Relaxed structures: RaS2

Films of RaS2 with (010) faces were cut to different thicknesses. Each has the bulk's composition, and bare surfaces. The in-plane lattice was held at the bulk's, and all atoms relaxed.

The (010) surface of RaS2 (C2/c), 4.8 Å film, relaxed in PBEsol:
12
Lattice="9.3045 0.002 0 -4.3823 8.1722 0 0 0 16.3829" pbc="T T F"
S 8.406 0.544 6.79
S 3.36 3.545 6.79
S 1.563 4.629 6.79
S -3.484 7.63 6.79
Ra 5.883 2.045 7.897
Ra -0.961 6.13 7.897
Ra 1.231 2.044 8.486
Ra 3.692 6.131 8.486
S 3.753 0.543 9.593
S -1.292 3.544 9.593
S 6.215 4.63 9.593
S 1.168 7.631 9.593

The (010) surface of RaS2 (C2/c), 7.2 Å film, relaxed in PBEsol:
18
Lattice="9.3045 0.002 0 -4.3823 8.1722 0 0 0 18.7877" pbc="T T F"
Ra 5.883 2.045 6.617
S 8.329 0.503 7.263
S 3.437 3.586 7.263
S 1.657 4.649 7.274
S -3.578 7.61 7.274
Ra -0.961 6.13 7.689
S 4.215 0.796 8.81
S -1.754 3.292 8.81
Ra 1.231 2.044 9.346
Ra 3.692 6.131 9.441
S 6.676 4.883 9.977
S 0.707 7.379 9.977
Ra 5.883 2.045 11.099
S 8.5 0.564 11.514
S 3.266 3.525 11.514
S 1.486 4.589 11.525
S -3.407 7.671 11.525
Ra -0.961 6.13 12.171

The (010) surface of RaS2 (C2/c), 9.6 Å film, relaxed in PBEsol:
24
Lattice="9.3045 0.002 0 -4.3823 8.1722 0 0 0 21.1924" pbc="T T F"
Ra 5.883 2.045 6.889
S 1.476 4.544 7.009
S -3.397 7.715 7.009
S 8.526 0.645 7.11
S 3.24 3.444 7.11
Ra -0.961 6.13 8.09
Ra 3.692 6.131 8.72
S 4.3 0.806 9.14
S 7.466 3.283 9.14
Ra 1.231 2.044 9.255
S 6.376 4.804 10.163
S 1.007 7.458 10.163
S 1.724 4.803 11.03
S -3.645 7.457 11.03
Ra 5.883 2.045 11.937
S -0.352 0.805 12.053
S 2.814 3.282 12.053
Ra -0.961 6.13 12.472
Ra 3.692 6.131 13.102
S 3.873 0.644 14.082
S -1.412 3.443 14.082
S 6.128 4.545 14.184
S 1.255 7.716 14.184
Ra 1.231 2.044 14.303
